Relaxed structures from a DFT study of EtOH adsorbed on Si(100)-(2×1), with one H on each dimer atom

They can include metastable forms and reference structures, such as a clean host or a free molecule. Learned potentials proposed many of the starting structures, and made any amorphous part.

A slab (C2H30OSi56), relaxed in r2SCAN+rVV10 with the first 32 atoms held:
89
Lattice="10.8715 0 0 0 10.8715 0 0 0 31" pbc="T T F"
H 0.806 0.806 5.006
H 6.239 0.804 5
H 1.912 1.912 5.006
H 7.35 1.914 5
H 3.524 3.524 5.006
H 8.957 3.522 5
H 4.63 4.63 5.006
H 10.068 4.632 5
H 0.804 6.239 5
H 6.242 6.242 5.006
H 7.348 7.348 5.006
H 1.914 7.35 5
H 3.522 8.957 5
H 8.959 8.959 5.006
H 4.632 10.068 5
H 10.066 10.066 5.006
Si 0 0 5.928
Si 5.436 0 5.928
Si 2.718 2.718 5.928
Si 8.154 2.718 5.928
Si 0 5.436 5.928
Si 5.436 5.436 5.928
Si 2.718 8.154 5.928
Si 8.154 8.154 5.928
Si 4.077 1.359 7.287
Si 9.513 1.359 7.287
Si 1.359 4.077 7.287
Si 6.795 4.077 7.287
Si 4.077 6.795 7.287
Si 9.513 6.795 7.287
Si 1.359 9.513 7.287
Si 6.795 9.513 7.287
Si 8.131 0.023 8.643
Si 5.457 2.696 8.644
Si 10.849 2.743 8.644
Si 8.178 5.414 8.644
Si 2.694 5.459 8.644
Si 0.024 8.129 8.644
Si 5.413 8.177 8.643
Si 2.741 10.849 8.643
Si 1.361 1.363 9.917
Si 4.072 4.075 9.919
Si 6.796 6.796 9.917
Si 9.511 9.509 9.916
Si 6.795 1.36 10.081
Si 9.519 4.085 10.086
Si 1.355 6.79 10.088
Si 4.075 9.511 10.083
Si 2.709 2.725 11.241
Si 5.434 5.437 11.228
Si 8.157 8.148 11.237
Si 0.001 10.87 11.224
Si 5.434 0 11.48
Si 8.158 2.722 11.476
Si 0.003 5.437 11.504
Si 2.715 8.15 11.483
Si 9.591 1.284 12.711
Si 4.001 1.435 12.719
Si 6.718 4.152 12.715
Si 4.149 6.713 12.725
Si 9.442 6.878 12.744
Si 6.87 9.44 12.718
Si 1.279 9.588 12.718
Si 1.435 4.004 12.754
Si 2.216 0.498 13.936
Si 0.511 2.194 13.941
Si 4.936 3.221 13.937
Si 7.63 5.952 13.932
Si 5.932 7.656 13.938
Si 10.357 8.679 13.947
Si 8.656 10.377 13.932
Si 3.235 4.923 13.956
H 2.59 0.118 15.332
H 0.116 2.525 15.342
H 5.324 2.84 15.329
H 10.092 4.955 15.304
O 0.045 5.453 15.322
H 7.985 5.562 15.336
H 5.56 8.026 15.337
H 8.277 10.763 15.325
H 2.908 5.298 15.361
H 10.733 8.358 15.352
H 1.165 6.486 16.639
C 0.257 5.88 16.67
H 10.308 6.535 16.989
H 1.251 4.079 17.313
H 10.385 4.101 17.64
C 0.418 4.713 17.62
H 0.604 5.068 18.636

A slab (C2H30OSi56), relaxed in r2SCAN+rVV10 with the first 32 atoms held:
89
Lattice="10.8715 0 0 0 10.8715 0 0 0 31" pbc="T T F"
H 0.806 0.806 5.006
H 6.239 0.804 5
H 1.912 1.912 5.006
H 7.35 1.914 5
H 3.524 3.524 5.006
H 8.957 3.522 5
H 4.63 4.63 5.006
H 10.068 4.632 5
H 0.804 6.239 5
H 6.242 6.242 5.006
H 7.348 7.348 5.006
H 1.914 7.35 5
H 3.522 8.957 5
H 8.959 8.959 5.006
H 4.632 10.068 5
H 10.066 10.066 5.006
Si 0 0 5.928
Si 5.436 0 5.928
Si 2.718 2.718 5.928
Si 8.154 2.718 5.928
Si 0 5.436 5.928
Si 5.436 5.436 5.928
Si 2.718 8.154 5.928
Si 8.154 8.154 5.928
Si 4.077 1.359 7.287
Si 9.513 1.359 7.287
Si 1.359 4.077 7.287
Si 6.795 4.077 7.287
Si 4.077 6.795 7.287
Si 9.513 6.795 7.287
Si 1.359 9.513 7.287
Si 6.795 9.513 7.287
Si 8.133 0.022 8.645
Si 5.459 2.694 8.642
Si 10.85 2.739 8.644
Si 8.178 5.412 8.642
Si 2.694 5.463 8.644
Si 0.023 8.132 8.644
Si 5.41 8.178 8.644
Si 2.74 10.848 8.644
Si 1.357 1.354 9.921
Si 4.077 4.078 9.913
Si 6.795 6.796 9.914
Si 9.518 9.516 9.922
Si 6.794 1.357 10.082
Si 9.515 4.078 10.082
Si 1.363 6.803 10.086
Si 4.071 9.509 10.086
Si 2.716 2.72 11.227
Si 5.441 5.432 11.228
Si 8.153 8.155 11.229
Si 0.013 10.86 11.249
Si 5.429 -0.001 11.48
Si 8.157 2.714 11.478
Si 0.003 5.442 11.479
Si 2.714 8.16 11.502
Si 9.59 1.282 12.72
Si 3.995 1.435 12.717
Si 1.435 4.006 12.717
Si 6.723 4.146 12.717
Si 4.155 6.71 12.719
Si 9.439 6.876 12.718
Si 6.87 9.442 12.719
Si 1.289 9.588 12.769
Si 0.503 2.223 13.936
Si 4.934 3.216 13.933
Si 3.233 4.916 13.937
Si 7.659 5.931 13.933
Si 5.961 7.633 13.923
Si 8.656 10.368 13.94
Si 2.208 0.528 13.956
Si 10.352 8.661 13.955
H 0.122 2.61 15.328
H 5.311 2.839 15.328
H 2.868 5.277 15.338
H 8.03 5.563 15.332
H 5.594 7.996 15.332
H 8.269 10.748 15.332
H 2.598 0.233 15.363
H 3.518 7.802 15.359
O 2.669 8.258 15.376
H 10.666 8.267 15.358
C 2.398 8.611 16.732
H 1.5 9.23 16.697
H 3.21 9.235 17.127
H 1.358 6.79 17.213
H 3.072 6.775 17.648
C 2.175 7.397 17.606
H 1.927 7.698 18.626

A slab (C2H30OSi56), relaxed in r2SCAN+rVV10 with the first 32 atoms held:
89
Lattice="10.8715 0 0 0 10.8715 0 0 0 31" pbc="T T F"
H 0.806 0.806 5.006
H 6.239 0.804 5
H 1.912 1.912 5.006
H 7.35 1.914 5
H 3.524 3.524 5.006
H 8.957 3.522 5
H 4.63 4.63 5.006
H 10.068 4.632 5
H 0.804 6.239 5
H 6.242 6.242 5.006
H 7.348 7.348 5.006
H 1.914 7.35 5
H 3.522 8.957 5
H 8.959 8.959 5.006
H 4.632 10.068 5
H 10.066 10.066 5.006
Si 0 0 5.928
Si 5.436 0 5.928
Si 2.718 2.718 5.928
Si 8.154 2.718 5.928
Si 0 5.436 5.928
Si 5.436 5.436 5.928
Si 2.718 8.154 5.928
Si 8.154 8.154 5.928
Si 4.077 1.359 7.287
Si 9.513 1.359 7.287
Si 1.359 4.077 7.287
Si 6.795 4.077 7.287
Si 4.077 6.795 7.287
Si 9.513 6.795 7.287
Si 1.359 9.513 7.287
Si 6.795 9.513 7.287
Si 8.13 0.025 8.643
Si 5.457 2.696 8.644
Si 10.85 2.741 8.644
Si 8.18 5.412 8.644
Si 2.695 5.458 8.644
Si 0.024 8.128 8.644
Si 5.412 8.178 8.642
Si 2.74 10.851 8.645
Si 1.362 1.365 9.922
Si 4.072 4.074 9.921
Si 6.795 6.795 9.913
Si 9.513 9.513 9.914
Si 6.795 1.362 10.082
Si 9.52 4.08 10.086
Si 1.355 6.789 10.086
Si 4.075 9.512 10.082
Si 0.001 0 11.229
Si 2.706 2.731 11.249
Si 5.438 5.434 11.227
Si 8.149 8.159 11.228
Si 5.431 0.004 11.478
Si 8.159 2.721 11.48
Si 0.005 5.432 11.502
Si 2.717 8.147 11.48
Si 9.594 1.287 12.72
Si 4 1.437 12.721
Si 6.723 4.154 12.718
Si 4.153 6.713 12.717
Si 9.427 6.872 12.718
Si 6.863 9.441 12.717
Si 1.288 9.589 12.718
Si 1.433 4.007 12.768
Si 2.213 0.503 13.941
Si 4.94 3.221 13.936
Si 7.633 5.951 13.938
Si 5.934 7.652 13.933
Si 10.351 8.68 13.921
Si 8.649 10.377 13.933
Si 0.507 2.201 13.957
Si 3.245 4.926 13.955
H 2.594 0.115 15.332
H 5.326 2.84 15.329
H 7.994 5.586 15.339
H 10.564 6.254 15.32
H 5.556 8.029 15.328
H 10.717 8.31 15.328
H 8.281 10.746 15.333
H 0.115 2.518 15.36
H 2.945 5.315 15.361
O 0.1 5.382 15.383
C 0.463 5.179 16.748
H 1.023 4.242 16.764
H 1.145 5.972 17.079
H 9.46 4.293 17.332
H 9.56 6.032 17.636
C 10.124 5.096 17.654
H 10.427 4.906 18.686

A slab (C2H30OSi56), relaxed in r2SCAN+rVV10 with the first 32 atoms held:
89
Lattice="10.8715 0 0 0 10.8715 0 0 0 31" pbc="T T F"
H 0.806 0.806 5.006
H 6.239 0.804 5
H 1.912 1.912 5.006
H 7.35 1.914 5
H 3.524 3.524 5.006
H 8.957 3.522 5
H 4.63 4.63 5.006
H 10.068 4.632 5
H 0.804 6.239 5
H 6.242 6.242 5.006
H 7.348 7.348 5.006
H 1.914 7.35 5
H 3.522 8.957 5
H 8.959 8.959 5.006
H 4.632 10.068 5
H 10.066 10.066 5.006
Si 0 0 5.928
Si 5.436 0 5.928
Si 2.718 2.718 5.928
Si 8.154 2.718 5.928
Si 0 5.436 5.928
Si 5.436 5.436 5.928
Si 2.718 8.154 5.928
Si 8.154 8.154 5.928
Si 4.077 1.359 7.287
Si 9.513 1.359 7.287
Si 1.359 4.077 7.287
Si 6.795 4.077 7.287
Si 4.077 6.795 7.287
Si 9.513 6.795 7.287
Si 1.359 9.513 7.287
Si 6.795 9.513 7.287
Si 8.13 0.024 8.643
Si 5.457 2.696 8.644
Si 10.85 2.741 8.644
Si 8.181 5.412 8.644
Si 2.695 5.458 8.644
Si 0.024 8.128 8.644
Si 5.412 8.177 8.642
Si 2.74 10.851 8.645
Si 1.362 1.364 9.922
Si 4.072 4.074 9.921
Si 6.795 6.794 9.913
Si 9.513 9.512 9.914
Si 6.795 1.361 10.082
Si 9.52 4.08 10.086
Si 1.355 6.788 10.086
Si 4.075 9.512 10.082
Si 2.706 2.731 11.249
Si 5.438 5.434 11.227
Si 8.15 8.158 11.229
Si 0.001 10.87 11.228
Si 5.432 0.004 11.478
Si 8.159 2.72 11.48
Si 0.006 5.431 11.502
Si 2.717 8.147 11.48
Si 9.594 1.285 12.718
Si 4 1.436 12.721
Si 6.723 4.152 12.718
Si 4.153 6.712 12.717
Si 9.428 6.872 12.72
Si 6.864 9.441 12.717
Si 1.288 9.587 12.719
Si 1.433 4.006 12.769
Si 2.214 0.501 13.94
Si 4.94 3.221 13.937
Si 7.633 5.951 13.937
Si 5.934 7.652 13.933
Si 10.351 8.677 13.924
Si 8.65 10.376 13.933
Si 0.507 2.197 13.955
Si 3.245 4.927 13.955
H 2.594 0.114 15.332
H 5.326 2.84 15.329
H 7.992 5.586 15.339
H 5.556 8.028 15.328
H 10.716 8.31 15.332
H 8.281 10.747 15.332
H 0.113 2.508 15.358
H 2.945 5.318 15.36
O 0.1 5.375 15.386
H 10.51 6.221 15.376
H 1.087 4.203 16.695
C 0.455 5.091 16.74
H 1.067 5.906 17.148
H 9.517 4.02 17.203
C 10.111 4.84 17.609
H 9.477 5.728 17.66
H 10.414 4.583 18.626
